Relaxed structures: InP/In0.125Al0.875As0.4375Sb0.5625 on InP(001)

Each layer is strained to the substrate's lattice, and an alloy is one quasirandom cell.

A superlattice of the two layers (Al20As11In28P24Sb13), relaxed in r2SCAN:
96
Lattice="8.3226 0 0 0 8.3226 0 0 0 35.9156" pbc="T T T"
In 4.184 0.033 0.694
In 8.321 0.079 0.747
In 0.025 4.073 0.735
In 4.16 4.125 0.72
P 2.103 0.017 2.182
P 6.238 0.032 2.207
P 2.096 4.137 2.209
P 6.249 4.124 2.19
In 2.085 6.245 3.648
In 6.25 6.234 3.637
In 2.102 2.071 3.693
In 6.233 2.084 3.708
P 0.01 2.079 5.148
P 0.003 6.241 5.123
P 4.169 6.24 5.123
P 4.162 2.08 5.179
In 0.004 4.166 6.611
In 4.161 4.174 6.623
In 0.003 8.316 6.608
In 4.163 8.308 6.62
P 2.078 4.165 8.092
P 6.247 4.165 8.088
P 2.078 8.318 8.087
P 6.249 8.319 8.083
In 2.075 2.079 9.56
In 6.246 2.077 9.555
In 2.075 6.244 9.563
In 6.245 6.246 9.559
P 4.162 2.073 11.025
P 8.318 2.08 11.044
P 8.319 6.244 11.036
P 4.161 6.253 11.023
In 4.153 -0.001 12.512
In 4.166 4.165 12.475
In 8.308 4.169 12.513
In 8.321 8.317 12.516
P 2.094 4.17 13.945
P 6.218 4.179 13.98
P 2.076 8.318 13.996
P 6.235 8.31 13.986
In 2.08 2.108 15.427
In 6.226 2.083 15.426
In 2.097 6.219 15.452
In 6.209 6.246 15.486
P 4.154 2.077 16.933
P 8.311 2.172 16.886
P 0.007 6.162 16.918
P 4.135 6.257 17.014
Al 4.086 0.045 18.238
Al 4.166 4.129 18.201
Al 8.297 4.157 18.203
In 0.058 0.017 18.298
As 2.197 0.128 19.786
Sb 2.076 4.054 19.767
Sb 6.226 4.141 19.849
Sb 6.127 0.014 19.877
In 2.17 6.34 21.303
Al 2.104 1.979 21.392
Al 6.127 6.246 21.424
Al 6.234 2.064 21.487
As 0.027 1.999 22.818
As 4.145 2.034 22.833
As 4.217 6.29 22.932
Sb 8.262 6.28 22.941
Al 4.16 4.141 24.139
Al 4.17 0.027 24.327
Al 0.009 3.999 24.254
Al 8.317 0.124 24.442
As 2.121 0.051 25.761
As 6.202 0.059 25.771
Sb 2.131 4.125 25.776
Sb 6.197 4.117 25.787
Al 2.105 6.357 27.183
Al 6.215 6.372 27.201
Al 2.203 1.978 27.304
Al 6.106 1.963 27.318
Sb 8.316 2.089 28.74
As 4.152 2.002 28.81
Sb 0.009 6.242 28.752
Sb 4.148 6.301 28.844
Al 4.175 4.02 30.217
Al 8.293 4.155 30.335
Al 4.087 0.129 30.408
In 0.076 0.016 30.548
Sb 2.111 4.031 31.834
Sb 6.193 4.113 31.926
As 2.23 0.152 31.999
Sb 6.112 0.031 32.079
In 2.235 6.293 33.418
Al 6.088 6.196 33.541
Al 2.111 2.031 33.565
Al 6.245 2.107 33.659
As 0.039 2.07 34.949
As 4.152 2.094 34.98
Sb 8.272 6.243 34.969
As 4.23 6.226 35.09
